Relaxed point defects in PbTi3O7 (P21/m)

Each is one defect in a periodic cell, named by the atoms that it adds and removes. Nearby atoms may have rearranged, and its site needn't be the most stable one. Unless it was free, the lattice is the bulk crystal's, which may come from another functional.

O in place of one Ti atom (O57Pb8Ti23, charge +2), loosely relaxed in r2SCAN:
88
Lattice="6.6079 -7.6107 -0.0031 6.6079 7.6107 -0.0031 -1.5282 0 10.6482" pbc="T T T"
O 1.026 -1.006 0.51
O 7.627 -0.949 0.57
O 7.648 2.819 0.624
O 7.604 -4.655 0.708
O 9.697 -2.861 0.686
O 9.692 0.911 0.724
O 3.088 -2.905 0.778
Ti 2.881 -0.881 0.919
Ti 9.429 -0.984 1.078
O 2.743 0.965 1.146
Ti 9.527 2.847 1.112
Ti 2.857 2.757 1.251
Pb 6.488 -6.709 1.625
Pb 6.46 4.815 1.607
Pb 6.367 -2.82 1.671
O 4.676 -0.873 1.827
Pb 6.423 0.984 1.773
O 4.713 -4.805 1.867
O 11.294 -0.984 1.855
O 4.698 2.812 1.911
O 2.428 -1.077 3.038
O 9.036 -1.01 3.018
O 9.052 2.819 3.027
O 2.465 2.986 3.108
Ti 4.335 -0.975 3.639
Ti 4.423 -4.798 3.691
Ti 11.024 -0.972 3.673
Ti 4.433 2.851 3.739
O 6.34 -4.771 3.871
O 6.335 -0.962 3.874
O 6.362 2.776 3.887
O 6.337 6.63 3.866
O 4.364 -2.889 4.093
O 4.312 0.925 4.052
O 10.927 0.913 4.071
O 4.404 4.735 4.168
Ti 7.945 -4.795 4.63
Ti 1.364 -0.958 4.569
Ti 7.948 -0.986 4.606
Ti 7.99 2.816 4.615
O 1.541 0.93 4.986
O 8.168 -2.863 5.124
O 8.175 0.909 5.088
O 8.167 4.729 5.088
O 3.414 -4.78 5.52
O 3.432 -1.001 5.506
O 10.039 -0.998 5.551
O 3.425 2.832 5.553
Ti 3.689 -2.889 6.009
Ti 3.681 0.912 5.991
Ti 10.298 0.911 6.022
Ti 3.691 4.717 6.051
O 7.313 -4.77 6.518
O 7.315 2.829 6.526
O 0.62 -0.985 6.568
O 7.245 -0.988 6.582
O 5.29 -6.682 6.68
O 5.27 -2.944 6.834
O 5.31 0.957 6.755
Ti 7.225 -2.877 6.928
Ti 7.203 0.954 6.913
O 5.269 4.597 6.894
Ti 7.257 4.776 6.874
Ti 0.716 0.975 7.011
O 2.519 0.795 7.366
O 2.536 -2.854 7.55
O 9.139 -2.882 7.593
O 9.156 0.91 7.581
O 6.929 -3.007 8.831
O 6.931 1.082 8.795
O 0.15 1.29 8.764
O 6.974 4.66 8.807
Pb 5.248 -1.001 9.038
Pb 5.296 6.783 8.982
Pb 5.608 3.006 9.173
Pb 5.515 -4.712 9.311
Ti 2.256 -2.849 9.53
Ti 8.937 -2.786 9.545
Ti 8.865 1.021 9.507
O 2.739 1.614 9.568
O 4.189 -3.095 9.83
O 8.767 -0.949 9.775
O 4.158 -6.411 9.879
O 2.154 -1.055 9.871
O 8.618 2.838 9.851
O 4.167 4.635 9.891
O 4.045 1.56 9.967
O 2.102 2.806 10.018

O in place of one Ti atom (O57Pb8Ti23, charge -2), loosely relaxed in r2SCAN:
88
Lattice="6.6079 -7.6107 -0.0031 6.6079 7.6107 -0.0031 -1.5282 0 10.6482" pbc="T T T"
O 7.655 -4.797 0.56
O 1.047 -0.915 0.563
O 7.612 -0.915 0.645
O 7.612 2.814 0.646
O 2.979 -2.876 0.754
O 9.587 -2.835 0.752
O 3.086 0.95 0.786
O 9.657 0.95 0.778
Ti 2.85 -0.992 1.067
Ti 9.396 -0.954 1.086
Ti 2.851 2.888 1.067
Ti 9.396 2.853 1.086
Pb 6.464 -6.663 1.598
Pb 6.373 -2.845 1.625
Pb 6.371 4.741 1.622
Pb 6.318 0.949 1.682
O 4.695 -4.764 1.839
O 4.686 -1.052 1.848
O 11.302 -0.949 1.835
O 4.686 2.95 1.85
O 2.418 -0.938 2.992
O 9.039 -0.932 3.027
O 2.419 2.833 2.99
O 9.04 2.826 3.027
Ti 11.061 -0.974 3.649
Ti 4.457 -4.748 3.654
Ti 4.364 -0.895 3.715
Ti 4.362 2.782 3.717
O 4.435 0.944 3.81
O 6.367 -4.72 3.911
O 6.328 -0.971 3.924
O 6.326 2.864 3.924
O 6.364 6.615 3.909
O 4.367 -2.914 4.026
O 4.368 4.803 4.027
O 10.999 0.945 4.084
Ti 8.029 -4.783 4.624
Ti 1.416 -0.933 4.626
Ti 7.961 -0.94 4.604
Ti 7.96 2.834 4.603
O 1.447 0.948 5.014
O 8.187 -2.805 5.089
O 8.223 0.947 5.082
O 8.184 4.702 5.089
O 3.369 -1.114 5.389
O 3.37 3.006 5.389
O 3.447 -4.789 5.52
O 10.057 -0.931 5.519
Ti 3.684 -2.856 5.951
Ti 10.367 0.947 5.951
Ti 3.685 4.746 5.952
O 7.375 -4.747 6.554
O 0.765 -0.967 6.557
O 7.287 -0.906 6.562
O 7.287 2.809 6.562
O 5.374 -6.663 6.712
O 5.349 -2.85 6.665
O 3.844 0.948 6.684
O 5.348 4.748 6.668
Ti 7.236 -2.845 6.936
Ti 0.714 0.948 6.902
Ti 7.234 4.746 6.938
Ti 7.381 0.953 7.025
O 5.082 0.948 7.375
O 2.64 -2.902 7.587
O 9.25 -2.81 7.584
O 9.233 0.949 7.585
O 2.701 0.947 7.651
O 0.499 0.947 8.723
O 6.997 -2.884 8.752
O 7.005 0.95 8.802
O 6.996 4.786 8.754
Pb 5.317 -4.749 9.047
Pb 5.278 -0.944 9.048
Pb 5.279 2.845 9.047
Pb 5.317 6.649 9.051
Ti 2.279 -2.878 9.513
Ti 8.885 -2.832 9.511
Ti 2.301 0.949 9.634
Ti 8.888 0.95 9.611
O 8.626 -0.942 9.837
O 8.625 2.842 9.837
O 2.105 -0.977 9.86
O 2.103 2.874 9.858
O 10.68 0.951 10.042
O 4.042 -2.936 10.057
O 4.089 0.951 10.079
O 4.041 4.834 10.056

O in place of one Ti atom (O57Pb8Ti23, charge -4), loosely relaxed in r2SCAN:
88
Lattice="6.6079 -7.6107 -0.0031 6.6079 7.6107 -0.0031 -1.5282 0 10.6482" pbc="T T T"
O 7.631 -4.758 0.584
O 1.02 -0.953 0.586
O 7.605 -0.96 0.59
O 7.607 2.863 0.591
O 3.007 -2.863 0.774
O 9.613 -2.845 0.771
O 9.59 0.952 0.763
O 3.064 0.953 0.894
Ti 2.795 -0.928 1.115
Ti 9.402 -0.944 1.058
Ti 2.797 2.832 1.121
Ti 9.404 2.849 1.059
Pb 6.395 -6.659 1.498
Pb 6.416 -2.889 1.554
Pb 6.373 0.951 1.606
Pb 6.419 4.79 1.558
O 4.686 -4.768 1.835
O 4.717 -1.002 1.834
O 11.292 -0.942 1.831
O 4.718 2.908 1.838
O 2.464 -0.996 3.016
O 9.057 -0.928 3.009
O 9.056 2.83 3.009
O 2.463 2.901 3.017
Ti 4.375 -0.941 3.628
Ti 4.376 2.846 3.632
Ti 4.444 -4.767 3.66
Ti 11.048 -0.945 3.656
O 6.35 -4.803 3.89
O 6.338 -0.994 3.911
O 4.358 0.953 3.929
O 6.338 2.898 3.913
O 6.348 6.706 3.881
O 4.361 -2.869 4.047
O 10.977 0.949 4.077
O 4.361 4.772 4.052
Ti 7.969 -0.964 4.595
Ti 7.97 2.862 4.596
Ti 7.929 -4.824 4.773
Ti 1.317 -0.883 4.767
O 8.285 -2.821 5.045
O 1.764 0.952 5.012
O 8.21 0.95 5.03
O 8.287 4.724 5.039
O 3.497 -4.751 5.528
O 3.44 -0.953 5.519
O 10.103 -0.959 5.527
O 3.441 2.854 5.523
Ti 3.707 -2.849 5.979
Ti 3.652 0.949 6.033
Ti 10.309 0.952 6.028
Ti 3.708 4.752 5.982
O 5.456 0.954 6.378
O 7.27 -4.594 6.475
O 0.66 -1.115 6.469
O 7.382 -0.938 6.513
O 7.386 2.842 6.514
O 5.324 -2.761 6.69
O 5.327 4.664 6.692
Ti 7.215 0.951 6.895
O 5.097 -6.658 6.988
Ti 7.296 -2.823 6.954
Ti 7.302 4.73 6.951
O 2.655 -2.869 7.592
O 9.26 -2.835 7.59
O 9.142 0.951 7.595
O 3.254 0.953 7.751
O 0.97 0.934 8.094
O 6.891 0.95 8.732
O 6.999 -2.845 8.769
O 7.002 4.757 8.766
Pb 5.341 -4.812 8.858
Pb 5.333 6.711 8.862
Pb 5.172 -0.883 9.055
Pb 5.175 2.782 9.056
O 0.147 0.948 9.304
Ti 2.194 0.953 9.487
Ti 8.822 0.953 9.492
Ti 8.852 -2.866 9.571
Ti 2.247 -2.84 9.574
O 8.625 -0.94 9.843
O 8.624 2.845 9.841
O 2.074 -0.955 9.868
O 2.068 2.859 9.858
O 4.04 -2.876 10.045
O 10.617 0.954 9.966
O 4.038 4.778 10.047
O 4.078 0.954 10.157

O in place of one Ti atom (O57Pb8Ti23, charge +1, atomic moments summing to 0.9 μB), loosely relaxed in r2SCAN:
88
Lattice="6.6079 -7.6107 -0.0031 6.6079 7.6107 -0.0031 -1.5282 0 10.6482" pbc="T T T"
O 1.034 -0.991 0.5
O 7.617 -0.939 0.567
O 7.621 2.796 0.623
O 7.598 -4.668 0.714
O 9.667 -2.878 0.69
O 9.69 0.906 0.734
O 3.057 -2.906 0.772
Ti 2.886 -0.895 0.928
Ti 9.42 -0.987 1.072
Ti 9.436 2.834 1.069
O 2.743 0.958 1.171
Ti 2.839 2.756 1.271
Pb 6.473 -6.705 1.596
Pb 6.493 4.788 1.575
Pb 6.349 -2.838 1.66
O 4.683 -4.788 1.845
O 11.293 -0.989 1.845
O 4.682 -0.874 1.835
Pb 6.475 0.986 1.842
O 4.694 2.807 1.908
O 2.433 -1.07 3.044
O 9.028 -0.998 3.006
O 9.031 2.819 3.033
O 2.464 2.986 3.114
Ti 4.398 -4.787 3.649
Ti 4.337 -0.971 3.64
Ti 11.027 -0.962 3.655
Ti 4.446 2.866 3.739
O 6.336 -4.763 3.864
O 6.334 -0.965 3.894
O 6.36 2.804 3.92
O 6.334 6.648 3.886
O 4.322 0.937 4.045
O 10.926 0.927 4.039
O 4.358 -2.881 4.073
O 4.378 4.752 4.131
Ti 7.934 -4.784 4.628
Ti 7.955 -0.982 4.61
Ti 1.367 -0.949 4.579
Ti 7.996 2.833 4.647
O 1.57 0.945 4.997
O 8.189 -2.866 5.119
O 8.181 0.918 5.083
O 8.192 4.74 5.095
O 3.418 -4.77 5.514
O 3.439 -0.986 5.511
O 10.032 -0.979 5.525
O 3.465 2.848 5.553
Ti 3.699 -2.88 6.004
Ti 3.707 0.923 5.987
Ti 10.321 0.926 6.002
Ti 3.696 4.749 6.033
O 7.329 -4.763 6.516
O 5.324 -6.673 6.629
O 7.295 -1.002 6.568
O 0.696 -0.945 6.568
O 7.315 2.839 6.567
O 5.341 0.907 6.723
O 5.298 -2.921 6.794
O 5.306 4.746 6.783
Ti 7.241 -2.881 6.944
Ti 7.236 0.927 6.942
Ti 7.27 4.797 6.911
Ti 0.746 0.979 7.015
O 2.563 0.889 7.395
O 2.585 -2.857 7.551
O 9.172 -2.873 7.606
O 9.21 0.933 7.568
O 6.935 -3.041 8.821
O 6.997 0.862 8.776
O 0.15 1.285 8.752
O 7.004 4.792 8.774
Pb 5.473 2.963 9.017
Pb 5.287 6.762 8.992
Pb 5.229 -0.985 9.05
Pb 5.486 -4.726 9.32
Ti 2.213 -2.846 9.518
Ti 8.84 1.01 9.496
Ti 8.951 -2.77 9.571
O 2.643 1.474 9.71
O 4.166 -3.109 9.84
O 8.777 -0.95 9.801
O 8.542 2.829 9.809
O 2.209 -1.056 9.904
O 10.747 1.191 9.892
O 2.118 2.744 10.012
O 4.111 4.722 9.983
O 3.889 1.334 10.116

O in place of one Ti atom (O57Pb8Ti23, charge -1, atomic moments summing to 0.9 μB), loosely relaxed in r2SCAN:
88
Lattice="6.6079 -7.6107 -0.0031 6.6079 7.6107 -0.0031 -1.5282 0 10.6482" pbc="T T T"
O 7.651 -4.797 0.571
O 1.042 -0.915 0.574
O 7.614 -0.931 0.615
O 7.614 2.828 0.611
O 2.986 -2.876 0.759
O 9.595 -2.833 0.757
O 9.651 0.95 0.782
O 3.077 0.95 0.806
Ti 2.843 -1.008 1.089
Ti 9.404 -0.956 1.093
Ti 2.843 2.911 1.089
Ti 9.403 2.857 1.092
Pb 6.476 -6.664 1.631
Pb 6.364 -2.843 1.649
Pb 6.366 4.738 1.648
Pb 6.323 0.949 1.664
O 4.696 -4.752 1.832
O 11.302 -0.965 1.83
O 4.685 -1.04 1.854
O 4.686 2.935 1.853
O 2.42 -0.949 3.004
O 9.039 -0.937 3.019
O 2.421 2.842 3.003
O 9.038 2.833 3.017
Ti 4.465 -4.733 3.647
Ti 11.068 -0.991 3.644
Ti 4.37 -0.896 3.723
Ti 4.369 2.771 3.72
O 4.42 0.938 3.839
O 6.363 -4.709 3.917
O 6.331 -0.958 3.925
O 6.329 2.846 3.924
O 6.36 6.606 3.916
O 4.36 -2.905 4.034
O 4.362 4.789 4.033
O 11.011 0.944 4.061
Ti 8.023 -4.771 4.632
Ti 1.41 -0.94 4.635
Ti 7.961 -0.939 4.599
Ti 7.96 2.836 4.596
O 1.438 0.95 5.016
O 8.193 -2.8 5.096
O 8.279 0.949 5.075
O 8.188 4.698 5.094
O 3.37 -1.104 5.414
O 3.372 2.992 5.411
O 3.456 -4.786 5.509
O 10.065 -0.934 5.506
Ti 10.38 0.946 5.896
Ti 3.688 -2.858 5.958
Ti 3.69 4.744 5.957
O 7.371 -4.736 6.555
O 0.757 -0.971 6.557
O 7.284 -0.887 6.555
O 7.284 2.79 6.554
O 5.369 -6.66 6.7
O 5.349 -2.843 6.676
O 3.747 0.947 6.653
O 5.347 4.737 6.679
Ti 7.234 -2.834 6.936
Ti 0.644 0.954 6.87
Ti 7.229 4.738 6.936
Ti 7.53 0.952 7.036
O 4.907 0.947 7.249
O 2.632 -2.906 7.589
O 9.241 -2.81 7.584
O 2.672 0.947 7.585
O 9.307 0.947 7.6
O 0.533 0.952 8.703
O 6.993 -2.863 8.762
O 7.004 0.953 8.758
O 6.991 4.762 8.762
Pb 5.322 -4.763 9.05
Pb 5.296 -0.973 9.082
Pb 5.294 2.874 9.082
Pb 5.323 6.663 9.051
Ti 2.275 -2.875 9.507
Ti 8.882 -2.834 9.505
Ti 8.898 0.949 9.637
Ti 2.275 0.951 9.698
O 8.646 -0.946 9.843
O 8.65 2.846 9.844
O 2.09 -0.973 9.861
O 2.091 2.874 9.861
O 4.06 -2.897 10.04
O 4.059 4.799 10.04
O 4.081 0.95 10.061
O 10.683 0.95 10.065

O in place of one Ti atom (O57Pb8Ti23, charge -3, atomic moments summing to 0.9 μB), loosely relaxed in r2SCAN:
88
Lattice="6.6079 -7.6107 -0.0031 6.6079 7.6107 -0.0031 -1.5282 0 10.6482" pbc="T T T"
O 7.639 -4.791 0.537
O 1.03 -0.917 0.534
O 7.608 -0.96 0.6
O 7.61 2.865 0.597
O 9.608 -2.859 0.755
O 3.003 -2.846 0.758
O 9.592 0.952 0.765
O 3.104 0.952 0.86
Ti 2.79 -0.923 1.122
Ti 9.41 -0.948 1.067
Ti 2.793 2.827 1.124
Ti 9.411 2.853 1.066
Pb 6.387 -6.659 1.518
Pb 6.418 -2.884 1.585
Pb 6.417 4.785 1.579
Pb 6.412 0.955 1.675
O 4.683 -4.758 1.836
O 4.718 -1.009 1.825
O 11.29 -0.953 1.834
O 4.719 2.915 1.829
O 2.454 -0.977 3.006
O 9.057 -0.943 3.011
O 9.056 2.842 3.01
O 2.457 2.884 3.008
Ti 4.38 -0.937 3.623
Ti 4.38 2.841 3.628
Ti 4.443 -4.77 3.666
Ti 11.05 -0.947 3.664
O 6.344 -4.8 3.91
O 6.337 -0.998 3.907
O 4.356 0.951 3.934
O 6.337 2.901 3.909
O 6.342 6.701 3.907
O 4.356 -2.864 4.053
O 10.968 0.947 4.068
O 4.357 4.762 4.061
Ti 7.966 -0.968 4.597
Ti 7.966 2.866 4.598
Ti 7.926 -4.831 4.784
Ti 1.315 -0.874 4.782
O 8.206 0.949 5.028
O 1.768 0.952 5.043
O 8.273 -2.837 5.056
O 8.273 4.74 5.054
O 3.48 -4.746 5.521
O 3.441 -0.952 5.517
O 10.09 -0.967 5.522
O 3.442 2.85 5.521
Ti 3.704 -2.853 5.971
Ti 3.668 0.946 6.039
Ti 10.316 0.948 6.027
Ti 3.704 4.749 5.98
O 5.465 0.95 6.373
O 7.287 -4.619 6.511
O 0.679 -1.087 6.511
O 7.372 -0.947 6.516
O 7.376 2.85 6.517
O 5.314 -2.78 6.711
O 5.318 4.683 6.715
Ti 7.226 0.951 6.882
O 5.113 -6.657 6.958
Ti 7.286 -2.836 6.953
Ti 7.296 4.742 6.954
O 2.647 -2.877 7.592
O 9.249 -2.83 7.591
O 9.148 0.95 7.596
O 3.283 0.951 7.773
O 0.921 0.947 8.061
O 6.9 0.952 8.728
O 6.984 -2.856 8.777
O 6.989 4.765 8.776
Pb 5.196 -4.724 8.875
Pb 5.197 6.625 8.874
Pb 5.239 -0.904 9.034
Pb 5.239 2.811 9.03
O 0.206 0.955 9.186
Ti 2.34 0.952 9.533
Ti 8.817 0.952 9.49
Ti 8.828 -2.873 9.557
Ti 2.226 -2.832 9.561
O 2.079 -0.925 9.821
O 8.623 -0.947 9.837
O 2.076 2.831 9.82
O 8.625 2.853 9.836
O 4.034 -2.872 10.041
O 10.616 0.953 9.967
O 4.031 4.78 10.037
O 4.107 0.957 10.189

O in place of one Pb atom (O57Pb7Ti24, charge +2), loosely relaxed in r2SCAN:
88
Lattice="6.6079 -7.6107 -0.0031 6.6079 7.6107 -0.0031 -1.5282 0 10.6482" pbc="T T T"
O 11.883 0.934 0.22
O 1.07 -1.025 0.581
O 7.598 2.934 0.642
O 7.593 -4.466 0.744
O 3.013 -2.856 0.726
O 9.767 -2.871 0.802
O 7.503 -1.277 0.802
O 9.359 0.91 0.837
O 3.045 0.957 0.798
Ti 2.794 -0.936 1.115
Ti 9.369 2.845 1.089
Ti 9.443 -0.976 1.174
Ti 2.838 2.849 1.168
Pb 6.16 -2.922 1.345
Pb 6.433 0.976 1.619
Pb 6.348 4.902 1.612
O 4.732 -4.472 1.873
O 4.794 -1.197 1.868
O 11.234 -0.968 1.886
O 4.697 2.827 1.884
O 2.525 -0.946 3.044
O 9.119 2.811 3.044
O 9.065 -0.938 3.096
O 2.5 2.879 3.087
Ti 4.5 -4.749 3.7
Ti 4.474 -0.984 3.735
Ti 11.082 -0.89 3.692
Ti 4.462 2.871 3.714
O 6.39 -4.643 3.904
O 6.379 -1.011 3.925
O 6.399 2.845 3.879
O 6.38 6.636 3.912
O 4.399 0.932 4.104
O 11.006 0.98 4.131
O 4.389 4.766 4.129
O 4.365 -2.857 4.167
Ti 8.003 -4.751 4.622
Ti 8.009 -0.952 4.641
Ti 1.397 -0.922 4.597
Ti 8.021 2.849 4.595
O 8.262 -2.851 5.137
O 1.633 0.968 5.11
O 8.223 0.955 5.111
O 8.23 4.764 5.084
O 3.481 -4.756 5.559
O 3.494 -0.953 5.565
O 10.078 -0.929 5.564
O 3.507 2.861 5.575
Ti 3.724 0.959 6.036
Ti 3.733 4.785 6.033
Ti 3.737 -2.864 6.062
Ti 10.326 0.963 6.056
O 0.758 -0.94 6.536
O 7.302 2.871 6.537
O 7.338 -4.763 6.575
O 7.318 -0.954 6.583
O 5.335 -6.679 6.806
O 5.34 -2.892 6.834
O 5.333 0.943 6.786
O 5.344 4.853 6.808
Ti 7.298 4.756 6.885
Ti 7.318 -2.847 6.956
Ti 0.673 0.944 6.962
Ti 7.272 0.961 6.951
O 2.578 -2.876 7.59
O 9.228 -2.85 7.602
O 2.629 0.96 7.618
O 9.176 0.959 7.593
O 7.015 -2.846 8.816
O 0.381 0.871 8.815
O 6.991 0.963 8.804
O 6.97 4.813 8.783
Pb 5.324 -0.942 9.049
Pb 5.539 -4.656 9.104
Pb 5.285 2.841 9.051
Pb 5.519 6.534 9.127
Ti 2.175 -2.86 9.565
Ti 8.863 -2.849 9.587
Ti 2.303 0.944 9.58
Ti 8.795 0.928 9.558
O 10.87 0.892 9.607
O 4.076 -2.927 9.923
O 2.114 -0.96 9.878
O 8.606 -0.938 9.896
O 8.655 2.818 9.888
O 2.044 2.855 9.872
O 4.119 4.894 9.954
O 4.092 0.956 10.058

O in place of one Pb atom (O57Pb7Ti24, charge +4), loosely relaxed in r2SCAN:
88
Lattice="6.6079 -7.6107 -0.0031 6.6079 7.6107 -0.0031 -1.5282 0 10.6482" pbc="T T T"
O 11.811 0.946 0.284
O 9.654 -2.864 0.743
O 3.048 -2.847 0.748
O 7.571 -4.499 0.759
O 7.494 -1.262 0.845
O 0.966 -1.206 0.763
O 3.051 0.949 0.836
O 9.262 0.948 0.848
O 7.497 3.17 0.845
Ti 2.804 -0.966 1.164
Ti 9.4 -0.986 1.159
Ti 2.796 2.868 1.161
Ti 9.4 2.886 1.159
Pb 6.159 -2.929 1.377
Pb 6.153 4.838 1.375
Pb 6.436 0.951 1.627
O 4.7 -4.485 1.868
O 4.78 -1.198 1.857
O 11.301 -1.219 1.864
O 4.78 3.104 1.854
O 2.586 -0.937 3.074
O 9.18 -0.886 3.088
O 2.584 2.843 3.073
O 9.182 2.792 3.087
Ti 4.541 -4.771 3.734
Ti 11.141 -0.929 3.73
O 6.446 -4.59 3.785
Ti 4.513 -0.982 3.756
O 6.44 -1.008 3.83
Ti 4.51 2.894 3.753
O 6.439 2.914 3.833
O 6.446 6.487 3.77
O 4.467 0.955 4.096
O 4.41 -2.857 4.18
O 11.121 0.953 4.152
O 4.408 4.766 4.18
Ti 8.019 -4.756 4.582
Ti 1.405 -0.942 4.581
Ti 8.037 -0.947 4.607
Ti 8.04 2.859 4.603
O 8.28 -2.848 5.106
O 1.619 0.956 5.081
O 8.243 0.957 5.105
O 8.28 4.761 5.105
O 3.516 -4.767 5.558
O 3.522 -0.945 5.561
O 10.122 -0.931 5.557
O 3.52 2.857 5.56
Ti 3.731 0.958 6.041
Ti 3.731 -2.864 6.06
Ti 10.343 0.957 6.077
Ti 3.73 4.779 6.061
O 7.324 -4.763 6.505
O 7.308 -0.955 6.523
O 0.715 -0.94 6.502
O 7.307 2.867 6.524
O 5.33 -2.895 6.847
O 5.327 0.956 6.814
O 5.33 4.805 6.85
O 5.328 -6.658 6.858
Ti 7.29 -2.849 6.889
Ti 0.674 0.956 6.944
Ti 7.277 0.959 6.926
Ti 7.289 4.76 6.886
O 2.572 -2.862 7.6
O 9.183 -2.848 7.597
O 2.609 0.953 7.605
O 9.172 0.955 7.603
O 6.974 -2.88 8.785
O 0.376 0.941 8.821
O 6.984 0.951 8.794
O 6.969 4.798 8.789
Pb 5.301 -0.928 9.015
Pb 5.3 2.841 9.026
Pb 5.514 -4.67 9.107
Pb 5.528 6.574 9.126
Ti 8.772 -2.856 9.547
Ti 2.168 -2.857 9.553
Ti 2.284 0.948 9.592
Ti 8.757 0.945 9.553
O 10.857 0.938 9.713
O 4.074 -2.927 9.936
O 2.037 -0.957 9.892
O 8.601 -0.931 9.92
O 8.598 2.828 9.922
O 2.034 2.855 9.889
O 4.081 4.839 9.931
O 4.083 0.952 10.044

O in place of one Pb atom (O57Pb7Ti24, charge -2), loosely relaxed in r2SCAN:
88
Lattice="6.6079 -7.6107 -0.0031 6.6079 7.6107 -0.0031 -1.5282 0 10.6482" pbc="T T T"
O 7.701 -4.605 0.111
O 1.015 -0.997 0.604
O 7.612 -0.951 0.589
O 7.61 2.847 0.592
O 3.008 -2.854 0.779
O 9.589 -2.903 0.811
O 3.07 0.936 0.767
O 9.621 0.932 0.808
Ti 9.407 -1 1.084
Ti 2.742 -0.937 1.09
Ti 9.418 2.831 1.073
Ti 2.734 2.767 1.181
O 7.459 -5.247 1.403
Pb 6.349 -2.937 1.569
Pb 6.41 0.948 1.602
Pb 6.397 4.855 1.627
O 4.65 -4.682 1.866
O 4.693 -0.976 1.866
O 11.266 -1.042 1.865
O 4.645 2.818 1.881
O 2.434 -0.969 3.047
O 9.02 -0.964 3.047
O 9.023 2.816 3.036
O 2.509 2.875 3.166
Ti 4.442 -4.803 3.635
Ti 11.043 -0.941 3.635
Ti 4.415 -0.978 3.656
Ti 4.424 2.855 3.691
O 6.35 2.838 3.939
O 6.322 -4.738 3.999
O 6.334 -0.996 3.955
O 6.332 6.639 3.965
O 4.309 -2.871 4.062
O 4.341 0.929 4.094
O 10.916 0.931 4.067
O 4.346 4.749 4.107
Ti 1.36 -0.953 4.626
Ti 7.974 -0.978 4.63
Ti 7.984 2.837 4.615
Ti 7.956 -4.776 4.662
O 8.242 -2.873 5.123
O 1.623 0.939 5.112
O 8.216 0.928 5.084
O 8.224 4.745 5.087
O 3.443 -4.777 5.542
O 3.442 -0.971 5.544
O 10.046 -0.964 5.548
O 3.487 2.838 5.606
Ti 3.706 -2.871 5.992
Ti 3.721 0.932 6.015
Ti 10.296 0.923 5.996
Ti 3.717 4.752 6.033
O 7.357 -4.776 6.593
O 0.75 -0.967 6.578
O 7.351 -0.967 6.584
O 7.338 2.84 6.561
O 5.336 -6.684 6.682
O 5.351 -2.857 6.664
O 5.344 0.918 6.708
O 5.354 4.762 6.709
Ti 7.283 -2.866 7
Ti 0.665 0.927 6.994
Ti 7.28 0.942 6.988
Ti 7.279 4.739 6.978
O 2.635 -2.871 7.591
O 9.248 -2.861 7.622
O 2.637 0.915 7.608
O 9.216 0.947 7.569
Pb 5.015 -4.835 8.801
O 6.989 -2.89 8.785
O 6.974 0.947 8.778
O 0.376 0.968 8.779
O 6.989 4.703 8.775
Pb 5.284 -0.986 9.048
Pb 5.255 2.875 9.073
Pb 5.241 6.717 9.13
Ti 8.848 -2.914 9.606
Ti 2.218 -2.843 9.591
Ti 8.858 0.921 9.609
Ti 2.276 0.955 9.563
O 2.017 -0.957 9.85
O 8.632 -0.982 9.885
O 10.63 0.966 9.87
O 2.133 2.827 9.856
O 8.641 2.841 9.872
O 4.026 -2.876 10.011
O 4.073 0.903 10.05
O 4.042 4.775 10.088

O in place of one Pb atom (O57Pb7Ti24, charge +1, atomic moments summing to 0.9 μB), loosely relaxed in r2SCAN:
88
Lattice="6.6079 -7.6107 -0.0031 6.6079 7.6107 -0.0031 -1.5282 0 10.6482" pbc="T T T"
O 11.855 0.988 0.347
O 1.048 -1.011 0.557
O 7.585 2.931 0.631
O 2.988 -2.855 0.731
O 7.564 -4.46 0.768
O 9.734 -2.869 0.817
O 7.49 -1.264 0.794
O 9.319 0.905 0.849
O 3.03 0.96 0.803
Ti 2.738 -0.93 1.093
Ti 9.344 2.849 1.097
Ti 9.426 -0.986 1.183
Ti 2.803 2.855 1.166
Pb 6.166 -2.909 1.347
Pb 6.425 0.971 1.613
Pb 6.36 4.895 1.618
O 4.731 -4.455 1.875
O 4.794 -1.207 1.859
O 11.23 -0.968 1.889
O 4.682 2.826 1.874
O 2.519 -0.951 3.041
O 9.12 2.818 3.045
O 9.068 -0.94 3.1
O 2.494 2.872 3.094
Ti 4.507 -4.75 3.7
Ti 4.471 -0.984 3.714
Ti 11.087 -0.892 3.69
Ti 4.46 2.87 3.694
O 6.39 -4.654 3.921
O 6.38 -1.015 3.928
O 6.396 2.839 3.889
O 6.38 6.653 3.925
O 4.398 0.928 4.079
O 10.997 0.982 4.119
O 4.386 4.765 4.107
O 4.365 -2.857 4.151
Ti 8.007 -4.75 4.636
Ti 8.007 -0.955 4.642
Ti 1.4 -0.924 4.604
Ti 8.019 2.848 4.599
O 8.284 -2.849 5.134
O 8.243 0.95 5.107
O 1.653 0.965 5.109
O 8.249 4.759 5.075
O 3.49 -4.752 5.556
O 3.499 -0.953 5.553
O 10.1 -0.932 5.568
O 3.509 2.853 5.562
Ti 3.743 0.956 6.026
Ti 3.748 4.773 6.022
Ti 3.754 -2.861 6.056
Ti 10.343 0.964 6.059
O 0.769 -0.951 6.545
O 7.351 2.854 6.533
O 7.37 -4.75 6.589
O 7.352 -0.947 6.576
O 5.366 0.938 6.746
O 5.378 4.775 6.734
O 5.361 -6.641 6.763
O 5.369 -2.869 6.795
Ti 7.318 4.744 6.897
Ti 7.349 -2.835 6.971
Ti 0.697 0.944 6.979
Ti 7.301 0.957 6.956
O 2.617 -2.865 7.591
O 9.267 -2.853 7.613
O 2.673 0.954 7.614
O 9.205 0.957 7.613
O 7.035 -2.784 8.802
O 0.432 0.904 8.784
O 6.996 0.944 8.801
O 7.001 4.731 8.757
Pb 5.284 -0.935 9.028
Pb 5.252 2.842 9.04
Pb 5.406 6.528 9.002
Pb 5.54 -4.64 9.06
Ti 2.163 -2.858 9.567
Ti 8.886 -2.859 9.617
Ti 2.275 0.949 9.587
Ti 8.769 0.932 9.591
O 10.792 0.969 9.731
O 4.055 -2.897 9.937
O 2.086 -0.959 9.868
O 8.658 -0.933 9.936
O 8.657 2.812 9.922
O 1.978 2.854 9.877
O 4.08 4.76 10.025
O 4.075 0.962 10.07
